Relaxed surfaces of HfZr3O (R-3)

Miller indices refer to the conventional cell with roughly a = 11.2 Å, c = 15.5 Å. A slab's termination, or an adsorbate's site, needn't be the most stable one. Unless it was free, the lattice is the bulk crystal's, which may come from another functional.

A (0001) slab (12 Hf, 12 O and 36 Zr atoms), relaxed in r2SCAN with the first 27 atoms held:
60
Lattice="11.269 0 0 -5.6345 9.7592 0 0 0 25.3216" pbc="T T F"
Hf 6.586 1.649 11.349
Hf 3.77 3.231 11.349
Hf 6.548 4.879 11.349
Zr 3.708 0.013 11.355
Zr 0.949 1.665 11.383
Zr 9.403 3.205 11.355
Zr 0.938 4.867 11.387
Zr -1.888 6.514 11.387
Zr 3.792 6.541 11.355
Zr -4.667 8.105 11.383
Zr 0.95 8.138 11.387
Zr 3.718 9.748 11.383
O 2.817 1.627 12.661
O 8.452 1.627 12.661
O 5.634 6.506 12.661
Zr 4.686 1.588 13.939
Zr 7.551 3.264 13.939
Zr -0.95 4.875 13.934
Zr 4.667 4.907 13.939
Zr 1.888 6.499 13.934
Zr -0.938 8.145 13.934
Hf 1.865 0.022 13.973
Zr 7.5 0.048 13.967
Hf 10.318 1.604 13.973
Zr 1.926 3.24 13.967
Zr 7.477 6.471 13.967
Hf 4.721 8.133 13.973
O 5.622 0.062 7.864
Hf 4.744 1.638 8.849
Zr 4.692 8.136 8.842
Zr -1.012 8.235 8.774
Zr 1.816 9.684 8.813
Zr -0.924 1.628 8.87
Zr 1.888 3.269 8.9
Zr -0.945 4.849 8.855
Hf 4.731 4.834 8.935
Zr 1.88 6.495 8.907
Zr 7.497 6.481 8.868
Zr -3.81 9.748 8.911
Hf 7.486 3.272 8.979
O -0.01 3.263 10.133
O -2.8 8.117 10.124
O 2.82 8.132 10.125
O -2.796 4.888 15.189
O 2.818 4.881 15.19
O -0.013 9.744 15.199
Hf 0.92 1.619 16.348
Zr 6.558 1.673 16.421
Zr 9.4 3.233 16.442
Zr 0.934 4.846 16.422
Zr 6.562 4.851 16.411
Hf -4.654 8.167 16.429
Zr 3.747 3.256 16.472
Zr -1.98 6.503 16.527
Zr 3.681 6.522 16.491
Zr 1.02 8.234 16.511
Zr -1.851 9.682 16.535
Hf 3.804 9.727 16.484
O 2.858 8.173 17.447
O -2.878 8.152 17.455

A (0001) slab (12 Hf, 12 O and 36 Zr atoms), relaxed in r2SCAN with the first 30 atoms held:
60
Lattice="11.269 0 0 -5.6345 9.7592 0 0 0 24.0479" pbc="T T F"
Hf 0.913 1.626 10.075
Zr 6.572 1.614 10.113
Zr -1.843 3.288 10.081
Zr 3.746 3.26 10.113
Zr 0.968 4.852 10.109
Zr 6.585 4.885 10.113
Zr -1.916 6.495 10.109
Zr 3.708 6.52 10.081
Hf -4.683 8.155 10.075
Zr 0.949 8.171 10.109
Zr -1.866 9.711 10.081
Hf 3.77 9.737 10.075
O 0 3.253 11.387
O -2.817 8.133 11.387
O 2.817 8.133 11.387
Zr 1.916 0.011 12.665
Zr 4.684 1.622 12.661
Zr 10.301 1.654 12.665
Zr 1.843 3.218 12.693
Zr 7.523 3.246 12.661
Hf -0.913 4.88 12.699
Zr 4.697 4.892 12.661
Hf 1.865 6.528 12.699
Zr -3.769 6.554 12.693
Hf -0.951 8.11 12.699
Zr 4.686 8.094 12.665
Zr 1.926 9.746 12.693
O 2.817 1.627 13.967
O 8.452 1.627 13.967
O 5.634 6.506 13.967
Zr 7.532 0.018 7.622
Zr 4.715 1.616 7.58
Zr 1.884 3.227 7.622
Zr 7.512 3.275 7.58
Zr -0.95 4.908 7.598
Zr 4.676 4.868 7.58
Zr 1.859 6.482 7.598
Zr 7.487 6.514 7.622
Zr -0.909 8.128 7.598
Hf 1.813 0.001 7.667
Hf 10.361 1.57 7.667
Hf 4.729 8.188 7.667
O 5.624 0.012 8.851
O 2.833 4.883 8.851
O 8.447 4.865 8.851
Zr 3.802 0.043 15.247
Zr 6.604 1.518 15.235
Zr 0.908 1.607 15.159
Zr 3.647 3.281 15.235
Zr 9.331 3.271 15.247
Hf 0.971 4.915 15.165
Zr 6.653 4.96 15.235
Zr 3.771 6.446 15.247
Hf -1.864 6.461 15.165
Hf 0.893 8.143 15.165
Zr -4.697 8.17 15.159
Zr 3.789 9.742 15.159
O -2.774 4.925 16.18
O 2.756 4.894 16.18
O 0.018 9.699 16.18

A (11-20) slab (12 Hf, 12 O and 36 Zr atoms), relaxed in r2SCAN with the first 28 atoms held:
60
Lattice="8.3044 0 0 1.317 12.1297 0 0 0 26.269" pbc="T T F"
Hf 2.72 6.048 11.231
Zr 2.077 0.021 11.255
Zr 7.87 2.007 11.266
Zr 5.269 4.07 11.285
Hf 8.495 8.055 11.269
Zr 5.956 10.118 11.268
Zr 4.938 1.002 12.205
Zr 2.405 3.053 12.243
Hf 8.192 5.058 12.182
Zr 5.595 7.11 12.16
Zr 3.065 9.081 12.233
Zr 8.867 11.101 12.183
O 0.329 3.032 13.134
O 4.481 3.032 13.134
O 0.988 9.097 13.134
O 5.14 9.097 13.134
Zr 6.558 3.012 14.026
Zr 7.215 9.114 14.036
Hf 0.771 1.007 14.087
Zr 4.025 5.062 14.064
Zr 1.413 7.094 14.086
Zr 4.685 11.085 14.109
Hf 6.243 0.017 15.038
Zr 3.694 1.995 14.984
Zr 1.093 4.058 15.003
Zr 6.886 6.044 15.014
Zr 4.324 8.077 15.001
Hf 1.785 10.139 15
O 5.265 9.305 7.741
O 9.21 8.807 7.775
Zr 7.228 9.057 8.381
Zr 0.807 1.076 8.503
Zr 6.644 3.068 8.529
Zr 3.933 5.016 8.514
Hf 1.451 7.03 8.547
Zr 4.662 11.122 8.47
Zr 4.4 8.015 9.206
Zr 1.743 10.152 9.254
Zr 3.699 2.053 9.414
Zr 7.553 12.111 9.44
Hf 1.138 4.039 9.452
Hf 6.902 6.073 9.495
O 0.017 0.014 10.298
O 4.802 6.048 10.304
O 4.156 0 15.958
O 0.663 6.046 15.962
Hf 2.07 0 16.776
Zr 2.746 6.052 16.813
Zr 5.943 10.07 16.834
Zr 8.49 8.079 16.86
Hf 7.832 1.985 16.997
Zr 5.259 4.052 17.078
Zr 2.974 9.204 17.674
Hf 8.877 11.118 17.672
Zr 4.903 1.032 17.762
Zr 8.193 5.002 17.751
Zr 5.679 7.01 17.782
Zr 2.39 2.992 17.903
O 0.404 3.152 18.521
O 4.327 2.814 18.602

A (10-11) slab (12 Hf, 12 O and 36 Zr atoms), relaxed in r2SCAN with the first 22 atoms held:
60
Lattice="8.3044 0 0 -0.6585 8.2783 0 0 0 30.1516" pbc="T T F"
O 3.494 0.608 12.329
O 3.164 4.747 12.329
O 7.317 4.747 12.329
Hf -0.19 2.714 12.987
Zr 5.239 4.122 12.978
Zr 3.619 6.867 12.968
Hf 0.745 8.277 13.009
Hf 6.875 0.077 14.38
Zr 3.952 1.411 14.396
Zr 2.349 4.225 14.391
Zr 7.742 5.568 14.39
Zr 1.088 1.504 15.79
Zr 6.553 2.935 15.786
Zr 4.911 5.705 15.784
Zr 2.049 7.071 15.756
O 3.164 0.912 16.457
O 7.317 0.912 16.457
O 6.987 5.051 16.457
Zr 5.241 0.321 17.124
Zr 0.76 4.398 17.13
Zr 7.422 7.168 17.128
Zr 3.621 3.032 17.158
Zr 1.729 0.87 7.722
Zr 7.282 2.343 7.709
Zr 5.476 4.967 7.665
Zr 2.701 6.477 7.7
O 3.785 0.285 8.124
O 7.569 4.424 8.139
O 7.984 0.334 8.219
Zr -0.199 6.494 8.721
Zr 4.411 2.354 8.838
Zr 1.4 3.734 8.844
Zr 5.26 7.897 8.805
Hf 0.09 1.142 10.321
Zr 6.876 3.921 10.288
Zr 3.962 5.292 10.265
Zr 2.37 8.087 10.267
Hf 5.589 1.176 11.613
Zr 1.098 5.355 11.643
Zr 2.726 2.628 11.674
Hf 6.535 6.775 11.658
Zr 2.39 0.413 18.527
Hf 7.748 1.753 18.545
Zr 6.231 4.539 18.532
Zr 3.318 5.871 18.561
Hf 4.909 1.83 19.888
Zr 2.034 3.223 19.933
Zr 0.437 5.971 19.943
Hf 5.837 7.361 19.895
O 2.803 1.217 20.583
O 6.64 5.35 20.609
O 2.495 5.371 20.611
Hf 0.661 0.591 21.24
Hf 7.485 3.372 21.239
Zr 4.535 4.719 21.256
Zr 2.988 7.551 21.281
Hf 6.163 0.704 22.38
Zr 3.309 2.11 22.531
Zr 1.659 4.705 22.516
Zr 7.181 6.324 22.493

A (10-10) slab (24 Hf, 24 O and 72 Zr atoms), relaxed in r2SCAN with the first 60 atoms held:
120
Lattice="11.269 0 0 0 15.4823 0 0 0 26.4725" pbc="T T F"
O 2.817 0 10.791
O 8.452 0 10.791
Zr 4.684 1.307 10.796
Zr 10.301 1.302 10.764
Hf 0.913 3.893 10.792
Zr 6.572 3.854 10.804
Hf 10.318 6.429 10.814
Zr 4.686 6.463 10.83
O 2.817 7.741 10.791
O 8.452 7.741 10.791
Zr 0.949 9.019 10.753
Hf 6.586 9.053 10.769
Hf 4.721 11.59 10.791
Zr 10.331 11.628 10.779
Zr 0.95 14.176 10.787
Zr 6.602 14.18 10.819
Zr 1.916 1.302 12.407
Zr 7.561 1.275 12.431
Hf 9.404 3.893 12.44
O 5.634 5.161 12.418
Hf 1.865 6.429 12.396
Zr 7.5 6.435 12.37
Zr 3.708 9.047 12.405
Zr 9.353 9.019 12.429
Zr 1.888 11.628 12.425
O 5.634 12.902 12.418
Zr 3.792 14.208 12.383
Zr 9.381 14.176 12.411
Zr 3.769 3.886 12.466
Zr 7.477 11.596 12.453
O 2.817 2.58 14.045
O 8.452 2.58 14.045
Hf 0.951 3.893 14.022
Zr 6.583 3.858 14.006
Hf 10.356 6.429 14.044
Zr 4.697 6.467 14.032
Zr 6.585 9.015 14.04
O 2.817 10.322 14.045
O 8.452 10.322 14.045
Zr 4.667 11.624 14.017
Zr 10.319 11.628 14.049
Hf 6.548 14.214 14.045
Hf 4.683 1.268 14.067
Zr 10.32 1.302 14.083
Zr 0.968 9.019 14.072
Zr 0.938 14.176 14.057
Zr 1.866 1.275 15.623
Hf 7.499 1.268 15.649
Zr 9.426 9.047 15.636
O 0 0 15.671
Zr 3.718 3.858 15.682
Zr 9.343 3.886 15.658
Zr 1.843 6.435 15.706
Zr 7.523 6.467 15.678
O 0 7.741 15.671
Zr 3.746 9.015 15.664
Zr 1.926 11.596 15.684
Zr 7.551 11.624 15.66
Hf 3.77 14.214 15.693
Zr 9.403 14.208 15.719
Zr 6.76 3.947 7.568
O 2.835 5.151 7.603
O 8.442 5.169 7.637
Zr 4.537 6.414 7.628
O 2.85 12.869 7.626
O 8.422 12.864 7.628
Zr 6.724 14.138 7.624
Zr 4.539 1.246 7.665
Hf 10.25 1.223 7.694
Zr 1.135 3.923 7.656
Zr 10.181 6.443 7.653
Zr 1.072 8.972 7.654
Hf 6.655 9.041 7.716
Hf 4.536 11.661 7.653
Zr 10.172 11.69 7.671
Hf 1.126 14.113 7.668
Zr 7.575 1.311 9.145
O 0.055 2.57 9.073
Zr 3.841 3.801 9.084
Zr 9.476 3.878 9.085
O 11.225 10.302 9.073
Zr 1.822 11.565 9.111
Hf 7.44 11.564 9.094
Zr 1.904 1.271 9.208
Zr 1.921 6.427 9.188
Zr 7.526 6.484 9.161
Hf 3.721 9.045 9.177
Zr 9.346 9.044 9.206
Zr 3.748 14.195 9.196
Zr 9.351 14.199 9.162
Zr 10.334 6.482 17.24
Hf 0.898 9.047 17.248
Hf 10.359 11.615 17.25
Zr 0.918 14.187 17.229
Hf 4.661 1.235 17.31
Zr 10.359 1.296 17.271
Zr 0.908 3.88 17.256
Zr 4.719 6.475 17.337
Hf 6.549 14.227 17.295
Zr 6.65 3.87 17.372
O 2.833 5.174 17.433
O 8.498 5.163 17.384
Zr 6.672 8.991 17.383
Zr 4.645 11.643 17.38
O 2.771 12.902 17.392
O 8.43 12.919 17.403
Zr 1.732 1.286 18.767
Zr 7.381 1.337 18.81
O 5.605 2.533 18.788
Zr 3.89 3.777 18.78
Zr 9.613 3.872 18.818
Zr 1.664 6.497 18.807
Zr 7.419 6.451 18.827
Zr 3.871 9.146 18.841
Hf 9.588 9.067 18.756
O 5.651 10.332 18.822
Zr 7.399 11.542 18.783
Hf 1.658 11.562 18.766
Zr 3.872 14.224 18.805
Zr 9.591 14.194 18.82

A (3-2-12) slab (24 Hf, 24 O and 72 Zr atoms), relaxed in r2SCAN with the first 50 atoms held:
120
Lattice="12.201 0 0 -0.8964 13.9696 0 0 0 27.8277" pbc="T T F"
Hf -0.188 6.104 11.438
Zr 3.739 8.432 11.397
Zr 9.803 8.421 11.396
Zr 5.893 6.094 11.454
Zr 0.652 9.219 11.979
Hf 6.791 9.232 12.002
Zr 10.702 11.549 11.994
Zr 4.615 11.58 11.98
Zr 6.364 0.646 12.538
O 3.947 6.484 12.532
O 10.047 6.484 12.532
Zr 1.53 12.321 12.526
Zr 7.672 12.288 12.494
O 3.498 13.469 12.532
O 9.599 13.469 12.532
Zr 0.221 0.679 12.57
Zr 3.279 1.388 13.084
Zr 9.393 1.419 13.07
Hf 1.102 3.736 13.062
Zr 7.242 3.749 13.085
Zr 2 6.874 13.61
Hf 8.081 6.864 13.625
Zr 4.155 4.536 13.667
Zr 10.292 4.547 13.668
O 1.345 1.772 14.197
Hf 5.069 7.587 14.184
Zr 11.149 7.608 14.16
O 0.896 8.756 14.197
Zr 2.845 9.905 14.234
Hf 8.925 9.926 14.21
Zr 3.702 12.966 14.726
Zr 9.839 12.977 14.727
Zr -0.208 10.639 14.784
Hf 5.912 10.649 14.768
Zr 5.498 2.124 15.324
Zr 11.612 2.156 15.31
Hf 0.691 13.777 15.332
Zr 6.752 13.764 15.309
Zr 2.468 2.864 15.824
Zr 8.527 2.897 15.856
O 4.395 4.044 15.862
O 10.495 4.044 15.862
Zr 0.263 5.192 15.868
Zr 6.322 5.225 15.9
O 3.947 11.029 15.862
O 10.047 11.029 15.862
Zr 9.379 5.933 16.413
Zr 3.292 5.964 16.4
Zr 1.141 8.294 16.415
Hf 7.203 8.281 16.392
O -0.005 13.947 7.445
Zr 10.462 12.733 7.643
Zr 2.841 0.835 7.703
Hf 8.979 0.82 7.733
Hf 4.372 12.743 7.76
O 0.353 6.561 7.885
Hf 5.892 1.589 8.238
Zr 11.965 1.656 8.201
Zr 3.726 3.931 8.212
Zr 9.742 3.916 8.215
Zr 10.735 7.141 8.641
Hf 0.635 4.708 8.707
Zr 6.75 4.719 8.692
Zr 4.621 7.014 8.788
Zr 1.58 7.738 9.131
O 3.494 8.919 9.091
O 9.553 8.928 9.114
O 3.936 1.956 9.239
O 10.046 1.951 9.251
Zr 7.598 7.733 9.345
Zr 5.334 10.187 9.285
Zr 11.446 10.182 9.303
Zr 2.445 10.822 9.628
Zr 8.456 10.738 9.701
Zr 0.315 13.173 9.696
Hf 6.386 13.235 9.782
Zr 4.224 0.012 10.341
Hf 1.968 2.334 10.313
Zr 8.091 2.335 10.315
Zr 9.45 13.961 10.324
Zr 5.037 3.087 10.838
Hf 2.832 5.422 10.812
O 6.57 11.201 10.841
Hf 11.156 3.067 10.878
O 6.982 4.217 10.884
Zr 8.954 5.357 10.876
Hf 1.989 11.405 16.946
Zr 8.09 11.416 16.935
Zr 4.193 9.073 17.006
Zr 10.245 9.08 17.011
Hf 3.648 0.5 17.494
Zr 9.775 0.512 17.538
O 7.444 6.323 17.508
Zr 5.013 12.143 17.527
Hf 11.096 12.144 17.533
O 6.969 13.287 17.512
Hf 0.601 1.231 18.1
Zr 4.626 3.549 18.093
Zr 10.708 3.581 18.089
Zr 6.681 1.176 18.154
Zr 1.664 4.282 18.497
Hf 7.745 4.3 18.502
Zr 5.586 6.749 18.633
Zr 11.655 6.748 18.596
Zr 0.283 9.723 19.026
Zr 2.46 7.39 19.106
Zr 8.592 7.391 19.073
Zr 6.394 9.688 19.089
O 4.654 1.62 19.15
O 10.78 1.683 19.211
O 4.403 8.498 19.345
O 10.497 8.544 19.349
Hf 1.156 12.837 19.546
Zr 3.31 10.461 19.632
Zr 9.432 10.495 19.623
Zr 7.311 12.843 19.697
Zr 2.723 1.746 20.117
Hf 8.868 1.826 20.091
Zr 4.079 13.568 20.124
Zr 10.26 13.606 20.11

A (12-32) slab (24 Hf, 24 O and 72 Zr atoms), relaxed in r2SCAN with the first 42 atoms held:
120
Lattice="12.201 0 0 0.8964 13.9696 0 0 0 27.8259" pbc="T T F"
Zr 10.252 4.164 11.944
Hf 4.172 4.18 11.971
Hf 6.306 6.494 11.976
Zr 12.446 6.52 11.97
O 3.05 2.273 12.525
O 9.151 2.273 12.525
Zr 1.104 3.418 12.478
Hf 7.185 3.43 12.493
O 3.498 9.257 12.525
O 9.599 9.257 12.525
Zr 4.996 1.127 12.572
Hf 11.116 1.115 12.558
Hf 1.928 0.365 13.079
Zr 8.049 0.382 13.106
Zr 6.752 11.994 13.081
Hf 12.892 12.02 13.075
Zr 1.53 8.906 13.617
Zr 7.672 8.865 13.639
Zr 3.702 11.198 13.666
Zr 9.839 11.202 13.655
O 6.101 0 14.19
Zr 2.396 5.804 14.186
Zr 8.483 5.808 14.221
O 6.549 6.985 14.19
Zr 4.615 8.162 14.16
Zr 10.702 8.166 14.194
Zr 3.258 2.767 14.725
Zr 9.395 2.772 14.714
Zr 5.425 5.104 14.741
Zr 11.568 5.064 14.763
Hf 0.206 1.949 15.305
Zr 6.345 1.975 15.3
Zr 5.048 13.588 15.274
Hf 11.169 13.604 15.301
Zr 8.101 12.842 15.808
Hf 1.981 12.854 15.823
O 3.498 4.712 15.855
O 9.599 4.712 15.855
Hf 5.912 10.54 15.888
Zr 11.993 10.552 15.902
O 3.947 11.697 15.855
O 10.047 11.697 15.855
O 5.674 1.849 7.493
Zr 7.577 0.914 7.701
Zr 1.553 0.975 7.675
Zr 9.97 3.021 7.736
Zr 3.922 3.058 7.682
O 5.985 9.108 7.846
Zr 10.639 0.14 8.171
Zr 4.502 0.161 8.191
Zr 3.184 11.823 8.205
Zr 9.42 11.784 8.207
Zr 4.16 8.59 8.604
Zr 6.278 11.012 8.612
Hf 10.29 8.692 8.813
Hf 12.382 10.968 8.754
O 3.002 6.809 9.123
O 9.13 6.805 9.064
Zr 7.195 7.943 9.099
O 3.488 13.794 9.232
O 9.597 13.772 9.223
Hf 4.921 5.567 9.34
Zr 10.989 5.564 9.266
Hf 1.051 8.012 9.369
Hf 5.977 2.584 9.719
Hf 8.065 4.926 9.71
Zr 1.921 5.004 9.722
Zr 12.024 2.515 9.752
Zr 2.915 1.776 10.321
Zr 8.947 1.751 10.339
Zr 1.55 13.423 10.31
Zr 7.625 13.402 10.302
O 12.215 4.539 10.821
Zr 8.509 10.293 10.768
Zr 10.707 12.692 10.85
Zr 2.392 10.367 10.871
O 12.639 11.534 10.897
Zr 4.591 12.688 10.887
Zr 3.284 7.307 11.403
Zr 9.356 7.31 11.384
Zr 5.463 9.612 11.447
Zr 11.528 9.65 11.459
Zr 0.66 7.473 16.405
Hf 6.798 7.509 16.39
Zr 2.864 9.805 16.425
Hf 8.94 9.804 16.424
Zr 1.553 4.336 16.934
Zr 7.635 4.371 16.951
Zr 3.749 6.655 16.993
Zr 9.808 6.678 16.991
Zr 2.308 1.226 17.518
Zr 8.419 1.248 17.481
O 0.414 2.452 17.485
Zr 10.666 3.617 17.524
O 0.913 9.431 17.514
Zr 4.522 3.606 17.578
Zr 5.359 0.51 18.132
Zr 11.43 0.584 18.108
Zr 4.184 12.167 18.09
Zr 10.255 12.176 18.088
Zr 1.218 11.45 18.517
Hf 7.303 11.401 18.483
Hf 5.121 9.009 18.55
Zr 11.229 9 18.605
Zr 5.967 6.105 19.027
Hf 8.103 8.35 19.039
Hf 12.053 6.048 19.062
Zr 2.047 8.334 19.071
O 3.323 0.111 19.186
O 9.438 0.117 19.17
O 10.05 7.26 19.328
O 3.966 7.205 19.352
Hf 0.77 2.948 19.63
Zr 6.841 2.911 19.606
Hf 2.864 5.273 19.581
Zr 9.001 5.291 19.649
Zr 7.506 0.005 20.13
Zr 3.657 2.123 20.123
Zr 9.783 2.136 20.126
Zr 2.29 13.96 20.138

A (01-12) slab (12 Hf, 12 O and 36 Zr atoms), relaxed in r2SCAN with the first 20 atoms held:
60
Lattice="8.3044 0 0 0 11.269 0 0 0 26.1295" pbc="T T F"
Hf 0.468 0.951 11.502
Zr 4.639 4.684 11.523
Zr 0.435 6.583 11.519
Zr 4.611 10.301 11.507
Zr 5.898 1.916 12.528
O 3.823 2.817 12.544
O 7.975 2.817 12.544
O 3.823 8.452 12.544
O 7.975 8.452 12.544
Zr 1.746 9.343 12.524
Zr 1.748 3.718 12.561
Zr 5.9 7.561 12.565
Zr 3.007 0.95 13.565
Hf 7.177 4.683 13.586
Zr 3.035 6.602 13.582
Zr 7.211 10.32 13.569
Zr 0.096 1.866 14.548
Zr 4.278 3.792 14.532
Hf 0.112 7.499 14.569
Zr 4.279 9.381 14.574
Zr 3.791 0.942 7.63
Zr 7.994 4.711 7.62
Zr 3.756 6.447 7.621
Hf 7.917 10.478 7.695
Zr 0.858 7.544 8.606
Zr 5.007 9.404 8.587
Hf 0.856 1.889 8.688
Zr 5.071 3.701 8.655
Zr 2.159 4.713 9.422
Hf 6.282 0.893 9.468
O 0.067 5.643 9.528
Zr 6.258 6.527 9.466
Hf 2.067 10.414 9.504
O 4.179 11.262 9.532
Zr 7.595 3.807 10.54
Zr 3.398 7.539 10.481
Hf 7.554 9.387 10.488
Zr 3.406 1.821 10.555
Zr 5.556 0.992 15.643
Hf 1.401 4.667 15.624
O 3.473 5.645 15.554
Hf 5.566 6.588 15.57
Zr 1.399 10.289 15.598
O 7.621 11.251 15.563
Zr 2.665 1.916 16.698
Hf 6.851 3.751 16.662
Zr 2.678 7.445 16.705
Zr 6.845 9.42 16.674
Hf 8.112 6.514 17.424
Zr 8.127 0.921 17.5
Zr 4.023 4.733 17.49
Zr 3.983 10.375 17.492
Zr 1.096 3.634 18.525
Zr 5.218 7.689 18.515
O 7.436 8.166 18.526
Zr 1.066 9.156 18.537
Zr 5.255 2.091 18.566
O 7.498 2.626 18.576
O 3.355 3.081 18.613
O 3.275 8.663 18.552

A (2-1-13) slab (18 Hf, 18 O and 54 Zr atoms), relaxed in r2SCAN with the first 30 atoms held:
90
Lattice="8.3044 0 0 0.6585 17.9586 0 0 0 25.1963" pbc="T T F"
Zr 4.983 0.367 11.306
Zr 3.723 3.311 11.316
Zr 2.41 6.36 11.329
Hf 1.205 9.353 11.318
Hf 8.218 12.313 11.343
Zr 6.914 15.313 11.314
O 1.646 2.469 11.636
O 5.799 2.469 11.636
O 6.128 11.448 11.636
Hf 4.037 10.583 11.929
Zr 1.541 16.537 11.943
Zr 7.874 1.626 11.956
Zr 6.614 4.571 11.966
Zr 5.342 7.583 11.958
Hf 2.746 13.543 11.954
Hf 2.444 1.064 13.247
Zr 1.221 4.041 13.201
Zr 8.203 7.02 13.203
Zr 6.912 10.067 13.242
Zr 5.669 13.033 13.187
Zr 4.38 15.969 13.257
O 1.976 6.145 13.539
O 2.305 15.124 13.539
O 6.457 15.124 13.539
Zr 5.344 2.223 13.836
Hf 1.507 11.225 13.831
Zr 8.534 14.278 13.82
Zr 4.052 5.269 13.875
Zr 2.73 8.248 13.877
Zr 7.245 17.215 13.891
Zr 6.237 7.926 7.647
Zr 3.655 13.74 7.582
Zr 2.343 16.979 7.633
Hf 7.437 4.937 7.677
Zr 5.068 10.996 7.741
O 5.851 13.121 7.697
Hf 0.612 2.004 7.761
O 5.523 4.084 7.894
O 1.708 13.026 7.996
Hf 3.552 3.324 8.083
Zr 7.95 12.387 8.104
Zr 6.545 15.168 8.211
Zr 4.473 0.304 8.285
Hf 2.043 6.14 8.276
Zr 0.666 9.196 8.251
Zr 4.94 5.677 9.341
Zr 8.168 17.66 9.347
Zr 6.251 2.666 9.424
Zr 3.691 8.613 9.432
Zr 1.16 14.67 9.359
Hf 2.441 11.618 9.451
O 1.606 7.753 9.694
O 5.762 7.747 9.792
O 1.931 16.743 9.785
Hf 0.876 3.905 10.008
Zr 5.339 12.864 10.044
Zr 4.046 15.859 9.976
Zr 2.069 0.85 10.102
Zr 7.841 6.9 10.052
Zr 6.553 9.852 10.061
Zr 6.922 4.633 15.123
Zr 5.651 7.744 15.125
Zr 4.426 10.698 15.124
Zr 3.03 13.722 15.147
Hf 8.232 1.725 15.181
Hf 1.824 16.67 15.154
O 6.491 9.826 15.384
O 6.129 0.821 15.475
O 2.351 9.844 15.473
Hf 4.672 17.929 15.679
Hf 2.802 2.923 15.766
Zr 1.561 5.957 15.778
Zr 8.558 8.999 15.791
Zr 7.367 11.937 15.786
Zr 6.025 14.917 15.782
Zr 5.715 2.43 16.913
Hf 3.256 8.356 16.877
Zr 1.984 11.428 16.966
Zr 0.601 14.36 16.986
Zr 7.645 17.347 16.961
Zr 4.264 5.2 17.134
O 2.233 4.452 17.218
Hf 1.572 0.642 17.417
Zr 7.19 6.571 17.419
Zr 3.521 15.606 17.442
O 6.379 4.455 17.486
Zr 6.052 9.69 17.522
Zr 4.812 12.689 17.485
O 2.618 13.483 17.482
Zr 0.276 3.753 17.555

A (11-23) slab (18 Hf, 18 O and 54 Zr atoms), relaxed in r2SCAN with the first 30 atoms held:
90
Lattice="8.3044 0 0 -0.6585 17.9586 0 0 0 25.2261" pbc="T T F"
Zr 4.278 5.265 11.306
Hf 5.584 8.206 11.343
Zr -0.224 14.226 11.333
Zr 1.088 17.163 11.347
Zr 3.007 2.263 11.355
Zr 6.892 11.246 11.362
O 3.494 7.352 11.667
O 3.164 16.331 11.667
O 7.317 16.331 11.667
Zr 7.211 0.477 12.001
Zr 0.096 3.457 11.971
Hf 1.403 6.498 11.991
Zr 2.71 9.439 12.028
Zr 3.98 12.44 11.978
Zr 5.241 15.499 11.987
Hf 6.875 5.937 13.245
Hf -0.19 8.919 13.219
Zr 5.569 2.938 13.272
Zr 1.089 11.881 13.281
Zr 2.377 14.94 13.268
Zr 3.621 17.891 13.264
O 7.646 2.048 13.57
O 3.164 11.027 13.57
O 7.317 11.027 13.57
Zr 1.418 1.159 13.867
Zr 2.708 4.164 13.876
Zr 3.952 7.115 13.871
Zr 5.239 10.174 13.859
Hf 6.519 13.136 13.92
Hf -0.546 16.118 13.895
Zr 1.79 9.683 7.625
O 4.106 0.012 7.713
Zr 7.618 3.819 7.68
Zr 3.07 12.832 7.727
Zr 4.401 15.891 7.726
Hf 6.323 0.827 7.77
Zr 0.393 6.897 7.8
O 7.895 9.03 7.751
O 3.742 8.987 7.969
Zr 5.794 8.289 8.121
Zr 0.152 14.146 8.24
Zr 3.459 2.052 8.252
Zr 4.807 5.153 8.295
Zr 7.262 11.074 8.281
Hf 1.453 17.128 8.26
Hf 0.54 1.566 9.407
Zr 1.774 4.503 9.447
Zr 3.04 7.544 9.445
Zr 4.347 10.535 9.434
Hf 6.904 16.567 9.43
Zr 5.545 13.553 9.503
O 3.868 3.654 9.715
O 7.656 12.679 9.731
O 8.009 3.68 9.833
Zr 5.942 2.804 10.044
Zr 1.445 11.754 10.014
Zr 2.656 14.821 10.018
Hf 7.188 5.756 10.109
Hf 0.125 8.833 10.103
Zr 3.934 17.703 10.055
Zr 6.884 0.594 15.132
Zr 8.056 3.636 15.146
Zr 1.064 6.614 15.125
Zr 3.628 12.655 15.103
Zr 2.387 9.614 15.225
Hf 4.909 15.568 15.222
O 7.286 5.764 15.39
O 2.801 14.717 15.421
O 3.119 5.754 15.511
Zr 3.963 1.887 15.809
Zr 5.211 4.907 15.795
Zr 6.468 7.856 15.85
Zr 7.731 10.85 15.796
Hf 0.719 13.821 15.812
Zr 1.987 16.769 15.882
Hf 6.081 13.292 16.882
Hf 7.396 16.28 16.923
Zr 2.185 4.328 16.965
Zr 3.565 7.363 16.965
Zr 1.168 1.112 17.141
Zr 5.067 10.275 17.177
O 3.206 0.425 17.258
O 7.023 9.421 17.291
Hf 6.585 2.48 17.409
O 7.362 0.358 17.498
Hf 7.734 5.559 17.502
Zr 2.055 11.562 17.478
Zr 0.609 8.499 17.596
Zr 3.212 14.457 17.577
Zr 4.514 17.674 17.595
